Relaxed structures from a DFT study of N on O's site in amorphous In-Ga-Zn oxide (In:Ga:Zn = 10:1:1)

They can include metastable forms and reference structures, such as a clean host or a free molecule. Learned potentials proposed many of the starting structures, and made any amorphous part.

A periodic cell (Ga6In60NO104Zn6, charge +1), relaxed in r2SCAN:
177
Lattice="13.3122 0 0 0 13.3122 0 0 0 13.3122" pbc="T T T"
O 5.172 6.282 0.056
In 12.061 8.859 0.221
In 2.193 2.781 0.439
Zn 7.112 5.988 0.522
O 2.916 0.697 0.614
O 10.002 8.149 0.688
In 10.037 3.643 0.805
O 9.094 5.542 0.762
Zn 4.768 10.887 0.825
O 6.482 4.095 0.912
In 8.016 8.858 0.902
O 5.825 9.236 0.909
O 1.186 11.694 0.904
In 7.431 12.522 0.859
O 6.218 0.959 1.072
O 11.02 1.717 1.105
O 3.695 4.09 1.101
In 2.789 6.117 1.194
O 3.364 8.134 1.188
Zn 12.953 1.936 1.295
In 12.416 12.208 1.307
Ga 7.336 2.466 1.376
O 11.828 4.671 1.545
In 1.904 9.708 1.452
O 8.187 10.725 1.62
O 12.487 7.431 1.75
O 12.05 10.274 1.847
In 10.691 6.516 1.941
O 7.148 7.29 2.193
O 3.471 11.026 2.176
O 0.267 0.356 2.333
O 1.234 2.851 2.32
In 2.294 12.863 2.441
O 8.872 2.9 2.489
In 5.081 8.011 2.504
In 5.316 4.313 2.736
O 8.162 13.286 2.757
O 1.508 5.926 2.875
In 9.982 1.121 2.976
O 4.263 6.159 3
O 11.128 12.67 3.087
O 6.385 2.519 3.154
In 13.121 4.16 3.228
O 5.921 11.812 3.19
O 1.48 9.103 3.437
In 0.14 7.55 3.528
In 5.885 0.55 3.597
O 3.729 0.626 3.648
In 7.99 11.304 3.601
O 9.699 6.321 3.716
Ga 7.898 6.525 3.666
In 11.362 10.529 3.793
O 11.822 2.425 3.947
O 6.972 4.988 4.139
In 2.489 2.39 4.151
O 3.921 3.864 4.202
Ga 2.82 5.38 4.155
O 9.444 9.807 4.154
In 4.29 10.932 4.182
O 4.838 8.937 4.336
In 12.745 0.42 4.354
O 12.482 5.857 4.417
O 2.312 11.66 4.496
In 7.864 2.938 4.668
O 1.317 4.081 4.779
O 12.323 8.908 4.833
O 1.29 0.972 5.001
O 9.359 1.34 4.997
O 12.769 11.653 4.986
O 7.44 7.456 5.202
In 0.992 10.13 5.247
In 10.669 5.633 5.468
O 6.612 1.094 5.561
O 7.701 11.433 5.617
O 2.709 6.32 5.728
O 9.441 3.983 5.824
In 8.766 8.899 5.88
In 2.852 13.199 5.867
In 11.015 2.469 6.021
In 4.152 7.963 6.06
In 0.573 5.428 6.175
In 6.795 5.696 6.223
O 4.608 11.771 6.165
O 3.385 1.889 6.318
O 12.102 0.736 6.407
In 8.649 13.261 6.427
O 2.561 9.308 6.526
O 6.919 3.571 6.58
O 10.159 7.364 6.599
O 12.01 4.375 6.704
In 5.338 2.26 6.891
O 0.312 7.342 6.859
In 11.952 8.53 6.966
O 10.219 11.848 7.044
O 5.076 6.359 7.058
In 12.308 12.016 7.078
O 0.067 10.147 7.242
In 6.473 10.858 7.246
Zn 2.156 2.738 7.54
Zn 3.342 5.378 7.541
O 5.077 9.255 7.59
O 9.665 1.669 7.71
O 8.085 9.491 7.717
O 2.142 12.407 7.705
O 1.399 4.447 7.834
In 3.536 10.841 7.801
In 8.567 3.494 8.019
O 7.977 5.629 7.956
O 7.601 12.52 8.095
O 4.468 3.856 8.23
In 1.477 8.426 8.224
In 9.741 6.452 8.625
O 11.056 9.346 8.685
In 9.517 10.755 8.689
O 5.409 1.427 8.816
In 12.55 4.562 8.829
O 2.886 6.828 8.806
O 11.796 6.581 8.883
In 11.09 1.003 9.146
O 10.307 4.322 9.077
O 5.236 11.681 9.085
O 12.609 12.774 9.068
O 2.196 1.842 9.239
Ga 6.301 13.227 9.193
In 5.994 5.089 9.322
O 12.529 2.532 9.449
O 2.951 9.712 9.449
In 4.48 8.159 9.459
In 1.416 13.134 9.492
O 6.219 7.071 9.795
N 7.455 3.584 9.987
In 4.049 2.589 10.065
O 0.609 8.165 10.095
O 10.185 12.402 10.111
In 11.838 8.166 10.333
O 9.461 7.513 10.402
O 8.25 10.475 10.415
O 0.458 4.781 10.624
In 7.542 8.488 10.612
O 4.285 4.849 10.716
O 7.205 0.147 10.787
O 10.062 1.844 10.841
Ga 9.99 3.686 10.786
In 2.284 5.923 10.784
In 0.792 2.599 10.897
O 8.289 4.452 10.938
O 1.004 11.338 10.887
In 12.18 11.686 10.976
Ga 8.543 12.179 11.039
O 5.595 9.306 11.069
In 4.738 11.22 11.097
O 3.679 13.06 11.246
O 0.776 0.568 11.348
Zn 7.385 2.107 11.348
O 3.237 7.72 11.337
In 1.776 9.378 11.364
O 11.633 9.808 11.654
O 5.436 2.373 11.819
O 2.76 2.915 11.761
O 10.828 4.443 12.216
O 11.827 6.98 12.213
In 9.709 6.636 12.324
O 3.35 10.458 12.546
In 1.959 12.528 12.455
O 7.706 7.577 12.559
In 10.238 0.844 12.662
In 4.88 4.287 12.658
In 12.889 5.132 12.704
In 4.699 8.213 12.705
O 11.84 12.805 12.732
O 8.941 12.548 12.779
In 4.783 0.667 12.852
O 1.634 5.644 12.872
O 5.744 12.016 12.925
O 0.165 3.001 13.012
O 8.499 2.251 13.122
O 0.817 8.986 13.182

A periodic cell (Ga6In60NO104Zn6, charge +1), relaxed in HSE06:
177
Lattice="13.3122 0 0 0 13.3122 0 0 0 13.3122" pbc="T T T"
O 5.173 6.297 0.027
In 12.062 8.867 0.229
In 2.184 2.806 0.431
Zn 7.109 6.001 0.517
O 2.901 0.728 0.608
O 9.113 5.543 0.742
O 9.999 8.154 0.705
In 10.042 3.641 0.8
Zn 4.794 10.864 0.847
In 7.441 12.528 0.843
O 6.479 4.101 0.916
In 8.01 8.848 0.931
O 5.818 9.198 0.93
O 1.201 11.708 0.887
O 6.231 0.958 1.041
O 11.018 1.715 1.096
O 3.687 4.099 1.085
In 2.776 6.111 1.199
O 3.347 8.114 1.22
Zn 12.946 1.951 1.3
In 12.424 12.22 1.315
Ga 7.345 2.463 1.367
In 1.92 9.715 1.446
O 11.821 4.671 1.562
O 8.127 10.716 1.637
O 12.461 7.453 1.767
O 12.018 10.3 1.835
In 10.689 6.508 1.936
O 7.153 7.268 2.209
O 3.466 11.041 2.174
O 0.285 0.352 2.334
O 1.214 2.868 2.312
In 2.302 12.871 2.421
O 8.879 2.896 2.471
In 5.079 7.985 2.509
In 5.311 4.297 2.741
O 8.195 13.289 2.706
O 1.511 5.949 2.878
In 9.98 1.132 2.982
O 4.273 6.139 2.994
O 6.391 2.515 3.123
O 11.146 12.697 3.087
In 13.109 4.169 3.234
O 5.904 11.859 3.204
O 1.437 9.138 3.423
In 0.135 7.561 3.521
In 5.835 0.58 3.61
O 3.691 0.651 3.625
In 7.99 11.356 3.599
O 9.703 6.305 3.71
Ga 7.899 6.47 3.665
In 11.37 10.537 3.787
O 11.821 2.421 3.951
In 2.454 2.392 4.152
O 3.888 3.854 4.167
O 6.962 4.957 4.165
Ga 2.814 5.384 4.151
O 9.447 9.873 4.199
In 4.29 10.945 4.178
In 12.751 0.423 4.347
O 4.813 8.944 4.318
O 12.488 5.867 4.422
O 2.325 11.672 4.508
In 7.826 2.914 4.699
O 1.302 4.093 4.766
O 12.319 8.911 4.828
O 1.28 0.982 5.032
O 9.33 1.335 5.005
O 12.767 11.656 4.973
O 7.474 7.416 5.197
In 0.998 10.151 5.243
O 6.529 1.19 5.525
In 10.674 5.61 5.46
O 7.672 11.59 5.58
O 2.695 6.33 5.715
O 9.446 3.967 5.811
In 8.819 8.822 5.85
In 2.845 13.205 5.88
In 11.005 2.465 6.009
In 4.148 7.987 6.053
In 0.574 5.434 6.17
O 4.602 11.77 6.163
O 3.383 1.889 6.33
In 6.809 5.692 6.251
O 12.075 0.727 6.379
O 2.555 9.309 6.538
In 8.713 13.255 6.467
O 6.929 3.579 6.631
O 10.203 7.337 6.597
O 12.011 4.372 6.698
In 5.323 2.285 6.92
O 0.304 7.328 6.904
In 11.976 8.541 6.947
O 5.07 6.377 6.988
O 10.23 11.847 7.088
In 12.302 12.025 7.063
O 0.052 10.17 7.212
In 6.49 10.89 7.186
Zn 2.126 2.716 7.545
Zn 3.353 5.394 7.531
O 5.095 9.28 7.575
O 8.109 9.546 7.609
O 9.684 1.671 7.725
O 2.174 12.407 7.723
O 1.399 4.443 7.81
In 3.56 10.841 7.813
In 8.581 3.497 8.035
O 8.022 5.631 7.952
O 7.556 12.548 8.068
In 1.501 8.41 8.227
O 4.489 3.884 8.256
In 9.772 6.433 8.643
O 11.044 9.284 8.668
In 9.536 10.705 8.687
O 5.382 1.429 8.832
In 12.563 4.551 8.819
O 2.899 6.823 8.818
O 11.802 6.54 8.946
O 10.316 4.296 9.086
O 5.215 11.684 9.125
O 12.608 12.769 9.059
In 11.109 1.004 9.157
O 2.201 1.828 9.245
Ga 6.275 13.223 9.195
O 12.552 2.531 9.427
In 6.006 5.066 9.367
O 2.964 9.697 9.443
In 4.486 8.159 9.46
In 1.4 13.129 9.482
O 6.219 7.06 9.754
N 7.479 3.59 9.997
In 4.038 2.597 10.076
O 0.596 8.241 10.07
O 10.198 12.373 10.105
In 11.853 8.16 10.334
O 9.438 7.489 10.408
O 8.255 10.449 10.385
O 0.486 4.781 10.613
In 7.53 8.462 10.637
O 4.299 4.83 10.746
O 7.217 0.134 10.766
Ga 10.01 3.669 10.797
In 2.319 5.888 10.805
O 10.12 1.831 10.857
In 0.79 2.602 10.889
O 8.306 4.42 10.932
O 1.013 11.352 10.912
In 12.18 11.68 10.988
Ga 8.549 12.161 11.012
O 5.6 9.276 11.067
In 4.739 11.192 11.124
O 0.744 0.578 11.316
Zn 7.362 2.093 11.347
O 3.217 7.698 11.328
O 3.657 13.005 11.316
In 1.778 9.38 11.367
O 11.643 9.798 11.65
O 2.736 2.909 11.749
O 5.409 2.363 11.829
O 10.849 4.431 12.221
O 11.83 6.982 12.221
In 9.723 6.666 12.338
In 1.907 12.595 12.457
O 7.731 7.59 12.575
O 3.421 10.319 12.559
In 10.233 0.828 12.672
In 4.899 4.289 12.68
In 12.892 5.125 12.675
In 4.641 8.237 12.716
O 11.838 12.79 12.742
O 8.934 12.539 12.754
In 4.773 0.655 12.867
O 1.626 5.64 12.88
O 5.741 12.009 12.938
O 0.171 3.007 13.003
O 8.507 2.251 13.112
O 0.814 9.016 13.188

A periodic cell (Ga6In60NO104Zn6, net moment 1 μB), relaxed in r2SCAN:
177
Lattice="13.3122 0 0 0 13.3122 0 0 0 13.3122" pbc="T T T"
O 5.163 6.309 0.028
In 12.049 8.812 0.19
In 2.233 2.774 0.423
Zn 7.098 5.988 0.495
O 2.921 0.718 0.607
O 9.985 8.149 0.671
In 10.013 3.646 0.82
O 9.082 5.549 0.798
In 7.463 12.518 0.823
O 6.447 4.106 0.883
In 8.01 8.854 0.914
O 5.822 9.248 0.933
Zn 4.799 10.92 0.889
O 1.179 11.691 0.906
O 6.227 0.932 1.066
O 10.993 1.708 1.089
O 3.669 4.147 1.091
Zn 12.939 1.951 1.204
In 2.731 6.127 1.164
O 3.343 8.127 1.188
In 12.366 12.17 1.223
Ga 7.303 2.482 1.339
In 1.908 9.719 1.432
O 11.825 4.657 1.565
O 8.255 10.736 1.578
O 12.465 7.407 1.736
O 12.024 10.248 1.802
In 10.651 6.519 1.921
O 0.156 0.36 2.169
O 7.145 7.281 2.209
O 3.439 11.068 2.171
O 1.261 2.835 2.305
O 8.845 2.887 2.474
In 5.074 7.983 2.482
In 2.221 12.913 2.511
In 5.303 4.336 2.719
O 8.152 13.278 2.741
In 9.963 1.11 2.942
O 1.489 5.877 2.874
O 4.231 6.161 3.012
O 6.359 2.532 3.102
O 5.953 11.759 3.104
O 11.079 12.626 3.053
In 13.146 4.13 3.22
O 1.453 9.062 3.4
In 5.923 0.529 3.513
In 0.124 7.504 3.513
O 3.818 0.584 3.602
In 8.011 11.285 3.566
O 9.687 6.322 3.725
Ga 7.874 6.495 3.69
In 11.357 10.494 3.758
O 11.82 2.403 3.903
In 2.526 2.364 4.135
O 6.935 4.978 4.149
O 9.435 9.769 4.132
In 4.331 10.941 4.148
In 12.71 0.373 4.229
O 3.934 3.858 4.21
Ga 2.809 5.358 4.165
O 4.863 8.941 4.302
O 12.49 5.824 4.432
O 1.402 0.683 4.496
O 2.354 11.542 4.529
In 7.818 2.929 4.636
O 1.309 4.016 4.803
O 12.302 8.873 4.813
O 12.775 11.611 4.929
O 9.365 1.325 4.967
In 0.988 10.076 5.218
O 7.442 7.399 5.252
O 6.585 1.116 5.494
In 10.654 5.606 5.457
O 7.7 11.459 5.574
O 2.66 6.309 5.724
O 9.419 3.937 5.791
In 2.827 13.128 5.829
In 8.77 8.856 5.86
In 11.067 2.424 5.967
In 4.133 7.99 6.006
O 3.245 1.807 6.224
In 0.568 5.404 6.196
O 4.635 11.752 6.155
O 12.28 0.738 6.291
In 6.744 5.668 6.312
In 8.678 13.241 6.387
O 6.869 3.562 6.546
O 2.563 9.302 6.511
O 10.161 7.345 6.605
O 11.946 4.344 6.68
In 5.242 2.263 6.786
O 0.303 7.347 6.858
In 11.946 8.532 6.947
O 5.032 6.441 7.012
O 10.271 11.859 6.992
In 12.366 12.043 7.04
O 0.085 10.143 7.218
In 6.476 10.865 7.216
O 9.8 1.613 7.633
Zn 2.253 2.839 7.611
Zn 3.413 5.426 7.574
O 5.078 9.26 7.589
O 8.116 9.529 7.673
O 2.139 12.403 7.703
In 3.55 10.835 7.805
In 8.633 3.402 7.872
O 1.218 4.436 7.904
O 4.092 3.686 7.985
O 8.024 5.553 7.997
O 7.609 12.539 8.055
In 1.472 8.449 8.197
In 9.759 6.45 8.639
In 9.551 10.781 8.638
O 5.39 1.434 8.72
O 11.125 9.406 8.671
In 12.486 4.501 8.823
O 2.827 6.823 8.81
O 11.805 6.574 8.877
O 12.644 12.787 9.047
O 10.259 4.303 9.121
O 5.231 11.696 9.072
Ga 6.291 13.253 9.139
In 11.111 1.034 9.196
O 2.268 1.873 9.304
O 12.592 2.483 9.441
In 4.513 8.057 9.426
O 2.919 9.664 9.416
In 1.454 13.199 9.497
N 7.513 3.132 9.687
O 6.385 7.169 9.679
In 6.79 5.165 9.894
In 4.187 2.743 9.985
O 0.627 8.078 10.149
O 10.202 12.436 10.067
O 9.501 7.656 10.336
In 11.785 8.155 10.329
O 8.273 10.54 10.358
O 4.864 4.732 10.586
In 7.571 8.599 10.602
O 0.329 4.795 10.653
O 7.155 0.104 10.763
O 9.994 1.884 10.82
Ga 9.8 3.757 10.845
In 1.821 6.273 10.752
In 0.89 2.676 10.867
O 1.018 11.374 10.89
In 12.186 11.676 10.917
O 5.576 9.299 11.029
Ga 8.558 12.229 10.995
In 4.765 11.215 11.101
O 8.481 5.05 11.244
Zn 7.416 2.053 11.331
O 3.25 7.697 11.308
O 3.654 12.998 11.276
O 0.835 0.645 11.362
In 1.812 9.439 11.358
O 11.665 9.807 11.63
O 5.474 2.312 11.817
O 2.876 3.17 11.751
O 11.731 6.93 12.19
O 10.892 4.208 12.263
In 9.599 6.605 12.256
O 7.67 7.651 12.539
In 1.929 12.577 12.486
In 10.259 0.896 12.619
In 4.836 4.289 12.612
O 3.405 10.372 12.558
In 4.677 8.257 12.703
O 8.96 12.594 12.734
O 11.843 12.82 12.652
In 4.796 0.642 12.834
In 12.801 5.078 12.755
O 1.48 5.807 12.867
O 5.761 11.992 12.926
O 0.241 3.004 12.993
O 8.466 2.271 13.096
O 0.81 9.001 13.148

A periodic cell (Ga6In60NO104Zn6, net moment 1 μB), relaxed in HSE06:
177
Lattice="13.3122 0 0 0 13.3122 0 0 0 13.3122" pbc="T T T"
In 12.044 8.819 0.196
In 2.232 2.788 0.421
Zn 7.1 5.984 0.491
O 2.912 0.743 0.592
O 9.979 8.153 0.686
In 10.02 3.64 0.823
O 9.098 5.545 0.78
In 7.47 12.519 0.815
O 6.434 4.103 0.879
In 8.005 8.842 0.934
O 5.81 9.21 0.941
Zn 4.804 10.888 0.885
O 1.194 11.702 0.894
O 6.234 0.926 1.056
O 10.996 1.702 1.089
O 3.651 4.173 1.064
Zn 12.94 1.961 1.219
In 2.696 6.126 1.161
O 3.331 8.106 1.196
In 12.381 12.184 1.233
Ga 7.309 2.48 1.332
In 1.919 9.722 1.426
O 11.825 4.659 1.573
O 8.186 10.721 1.603
O 12.438 7.43 1.752
O 11.989 10.275 1.789
In 10.646 6.513 1.909
O 0.182 0.354 2.182
O 7.145 7.263 2.218
O 3.439 11.067 2.169
O 1.238 2.853 2.299
O 8.853 2.881 2.462
In 5.066 7.963 2.482
In 2.228 12.914 2.493
In 5.293 4.327 2.711
O 8.178 13.278 2.701
O 1.486 5.904 2.879
In 9.958 1.118 2.955
O 4.237 6.148 3
O 6.364 2.54 3.07
O 5.936 11.804 3.142
O 11.098 12.652 3.06
In 13.135 4.141 3.227
O 1.412 9.092 3.386
O 3.772 0.622 3.55
In 5.869 0.562 3.501
In 0.113 7.516 3.507
In 8.003 11.331 3.574
O 9.69 6.302 3.714
Ga 7.876 6.453 3.685
In 11.363 10.501 3.752
O 11.813 2.399 3.911
In 2.494 2.365 4.144
In 4.327 10.945 4.148
In 12.711 0.371 4.232
O 3.899 3.851 4.165
O 6.925 4.957 4.165
Ga 2.804 5.364 4.157
O 9.439 9.83 4.175
O 4.836 8.941 4.287
O 12.492 5.834 4.438
O 1.383 0.698 4.548
O 2.363 11.561 4.53
In 7.776 2.908 4.663
O 1.297 4.034 4.791
O 12.299 8.877 4.81
O 12.772 11.607 4.927
O 9.329 1.317 4.982
O 7.479 7.366 5.248
In 0.997 10.096 5.211
O 6.481 1.205 5.443
In 10.653 5.585 5.448
O 7.691 11.575 5.557
O 2.662 6.311 5.717
O 9.412 3.926 5.791
In 8.812 8.802 5.841
In 2.815 13.133 5.845
In 11.054 2.421 5.96
In 4.139 8.008 6.009
O 3.242 1.805 6.226
In 0.565 5.407 6.193
O 4.625 11.748 6.154
O 12.234 0.718 6.276
In 6.766 5.664 6.327
In 8.764 13.219 6.434
O 2.565 9.306 6.513
O 6.873 3.571 6.588
O 10.196 7.322 6.603
O 11.937 4.335 6.668
In 5.225 2.283 6.804
O 0.302 7.335 6.895
In 11.969 8.534 6.926
O 5.047 6.45 6.966
O 10.292 11.836 7.04
In 12.369 12.042 7.037
O 0.086 10.151 7.197
In 6.495 10.896 7.176
O 9.816 1.611 7.647
Zn 2.248 2.836 7.625
Zn 3.433 5.445 7.56
O 5.096 9.281 7.582
O 8.138 9.571 7.593
O 2.164 12.403 7.721
In 3.571 10.836 7.816
In 8.647 3.405 7.88
O 1.193 4.426 7.885
O 4.074 3.693 7.991
O 8.048 5.562 8.006
O 7.576 12.567 8.032
In 1.491 8.444 8.195
O 5.377 1.443 8.728
In 9.785 6.432 8.654
O 11.135 9.351 8.657
In 9.579 10.722 8.651
In 12.495 4.482 8.815
O 2.844 6.831 8.812
O 11.81 6.533 8.925
O 12.645 12.782 9.046
O 10.271 4.28 9.123
O 5.218 11.701 9.099
Ga 6.274 13.256 9.138
In 11.124 1.032 9.211
O 2.271 1.864 9.316
O 12.602 2.478 9.446
In 4.516 8.068 9.435
O 2.92 9.655 9.407
In 1.439 13.201 9.489
N 7.546 3.145 9.698
O 6.38 7.167 9.683
In 6.824 5.173 9.909
In 4.189 2.747 9.991
O 0.636 8.089 10.145
O 10.217 12.408 10.066
O 9.493 7.654 10.326
In 11.797 8.137 10.332
O 8.283 10.521 10.338
O 4.918 4.697 10.591
O 0.347 4.79 10.646
In 7.564 8.588 10.617
O 7.17 0.093 10.743
O 10.023 1.869 10.835
In 1.8 6.292 10.754
In 0.901 2.677 10.867
Ga 9.821 3.744 10.851
O 1.018 11.378 10.905
In 12.19 11.673 10.935
O 5.576 9.289 11.033
Ga 8.567 12.216 10.973
In 4.772 11.204 11.12
O 8.519 5.057 11.237
O 0.827 0.648 11.343
Zn 7.403 2.037 11.336
O 3.238 7.691 11.303
O 3.65 12.964 11.325
In 1.812 9.445 11.363
O 11.683 9.793 11.619
O 2.876 3.181 11.745
O 5.459 2.292 11.826
O 11.719 6.924 12.197
O 10.911 4.175 12.273
In 9.599 6.622 12.254
O 7.696 7.67 12.544
In 1.906 12.611 12.482
In 10.252 0.885 12.633
In 4.84 4.287 12.609
O 3.435 10.308 12.558
In 12.797 5.063 12.736
In 4.655 8.248 12.703
O 8.95 12.588 12.717
O 11.835 12.807 12.665
In 4.791 0.633 12.849
O 1.448 5.83 12.867
O 5.76 11.987 12.938
O 0.258 3.002 12.989
O 8.473 2.269 13.094
O 0.803 9.028 13.154
O 5.185 6.309 13.298

A periodic cell (Ga6In60NO104Zn6, charge -1), relaxed in r2SCAN:
177
Lattice="13.3122 0 0 0 13.3122 0 0 0 13.3122" pbc="T T T"
Zn 7.216 5.784 0.107
In 12.066 8.805 0.211
In 2.199 2.778 0.389
O 2.899 0.716 0.593
O 10.015 8.14 0.694
In 9.972 3.662 0.796
Zn 4.746 10.885 0.821
In 7.442 12.488 0.828
O 6.42 4.035 0.855
O 9.08 5.573 0.921
O 5.801 9.252 0.905
O 1.174 11.679 0.926
In 8.015 8.83 0.969
O 6.205 0.9 1.078
O 10.979 1.728 1.095
O 3.63 4.17 1.052
O 3.368 8.101 1.13
Zn 12.92 1.947 1.185
In 2.672 6.131 1.157
In 12.366 12.156 1.236
Ga 7.298 2.444 1.348
In 1.92 9.701 1.44
O 11.825 4.645 1.532
O 8.257 10.728 1.599
O 12.477 7.403 1.766
O 12.029 10.238 1.829
In 10.665 6.513 1.972
O 0.141 0.366 2.164
O 3.444 11.056 2.165
O 1.246 2.837 2.276
O 7.141 7.377 2.292
O 8.838 2.888 2.485
In 5.086 7.979 2.465
In 2.21 12.904 2.502
In 5.325 4.354 2.677
O 8.157 13.284 2.73
In 9.961 1.124 2.946
O 1.479 5.877 2.885
O 4.223 6.157 2.976
O 6.355 2.531 3.106
O 5.963 11.765 3.123
O 11.075 12.629 3.07
In 13.136 4.125 3.206
O 1.469 9.045 3.409
In 5.918 0.531 3.512
In 0.121 7.503 3.549
O 3.812 0.574 3.586
In 8.021 11.299 3.576
Ga 7.858 6.498 3.699
O 9.679 6.358 3.771
In 11.361 10.495 3.784
O 11.818 2.412 3.915
In 2.526 2.357 4.113
Ga 2.822 5.349 4.146
O 9.438 9.779 4.148
In 4.335 10.936 4.138
In 12.704 0.375 4.23
O 3.936 3.847 4.154
O 6.924 4.976 4.164
O 4.846 8.933 4.289
O 12.475 5.807 4.424
O 1.401 0.675 4.475
O 2.355 11.53 4.526
In 7.81 2.939 4.653
O 1.308 4.005 4.789
O 12.304 8.875 4.835
O 12.79 11.609 4.941
O 9.366 1.331 4.976
In 0.993 10.062 5.23
O 7.433 7.381 5.29
O 6.574 1.133 5.489
In 10.644 5.594 5.47
O 7.704 11.499 5.577
O 2.693 6.287 5.711
O 9.416 3.932 5.82
In 2.825 13.123 5.818
In 8.781 8.829 5.854
In 11.068 2.426 5.987
In 4.149 7.977 5.997
O 4.638 11.753 6.144
O 3.233 1.804 6.203
In 0.574 5.391 6.188
O 12.287 0.736 6.285
In 6.748 5.664 6.357
In 8.701 13.254 6.399
O 2.582 9.296 6.511
O 6.877 3.559 6.59
O 10.173 7.35 6.601
O 11.95 4.353 6.689
In 5.234 2.262 6.777
O 0.369 7.367 6.775
In 11.971 8.491 6.994
O 10.284 11.866 6.977
In 12.377 12.04 7.05
O 5.03 6.447 7.051
O 0.099 10.13 7.232
In 6.489 10.868 7.204
Zn 2.233 2.833 7.596
Zn 3.404 5.42 7.584
O 5.095 9.258 7.574
O 9.826 1.629 7.656
O 8.129 9.537 7.655
O 2.14 12.392 7.694
In 3.561 10.828 7.792
In 8.632 3.408 7.946
O 1.233 4.454 7.903
O 4.075 3.67 7.961
O 8.036 5.569 8.023
O 7.627 12.544 8.056
In 1.488 8.442 8.194
In 9.79 6.472 8.627
In 9.552 10.8 8.624
O 5.365 1.406 8.696
O 11.136 9.445 8.68
In 12.462 4.529 8.835
O 11.861 6.677 8.783
O 2.826 6.817 8.831
O 5.242 11.687 9.045
O 12.649 12.786 9.051
Ga 6.294 13.249 9.124
In 11.142 1.057 9.228
O 10.301 4.427 9.208
O 2.267 1.854 9.283
O 12.663 2.483 9.335
In 4.53 8.046 9.41
O 2.939 9.658 9.412
In 1.466 13.179 9.501
O 6.386 7.156 9.718
N 7.847 3.24 9.898
In 4.174 2.711 9.957
In 6.842 5.146 9.984
O 0.64 8.086 10.149
O 10.201 12.423 10.067
O 9.532 7.634 10.343
In 11.792 8.181 10.329
O 8.262 10.542 10.328
O 4.878 4.677 10.545
O 0.306 4.801 10.644
In 7.59 8.601 10.6
O 7.143 0.077 10.756
In 0.873 2.659 10.833
Ga 9.518 3.743 10.834
In 1.81 6.28 10.77
O 10.191 1.903 10.888
O 1.005 11.355 10.873
In 12.178 11.677 10.922
O 5.559 9.309 11.014
Ga 8.559 12.216 10.994
In 4.756 11.223 11.073
O 3.655 13.018 11.232
Zn 7.346 2.018 11.306
O 3.261 7.7 11.334
O 0.847 0.628 11.366
In 1.829 9.433 11.364
O 8.206 5.238 11.639
O 2.845 3.179 11.723
O 11.67 9.81 11.652
O 5.432 2.277 11.8
O 10.707 4.352 12.21
O 11.779 6.961 12.184
In 9.655 6.641 12.305
O 7.699 7.786 12.539
O 3.332 10.498 12.541
In 1.947 12.527 12.477
In 10.247 0.874 12.64
In 4.803 4.254 12.581
In 12.735 5.051 12.709
In 4.789 8.167 12.669
O 8.943 12.567 12.738
O 11.837 12.796 12.672
In 4.776 0.62 12.839
O 1.433 5.79 12.86
O 5.748 11.983 12.907
O 0.192 2.994 12.952
O 8.458 2.235 13.11
O 0.823 8.991 13.158
O 5.278 6.245 13.253
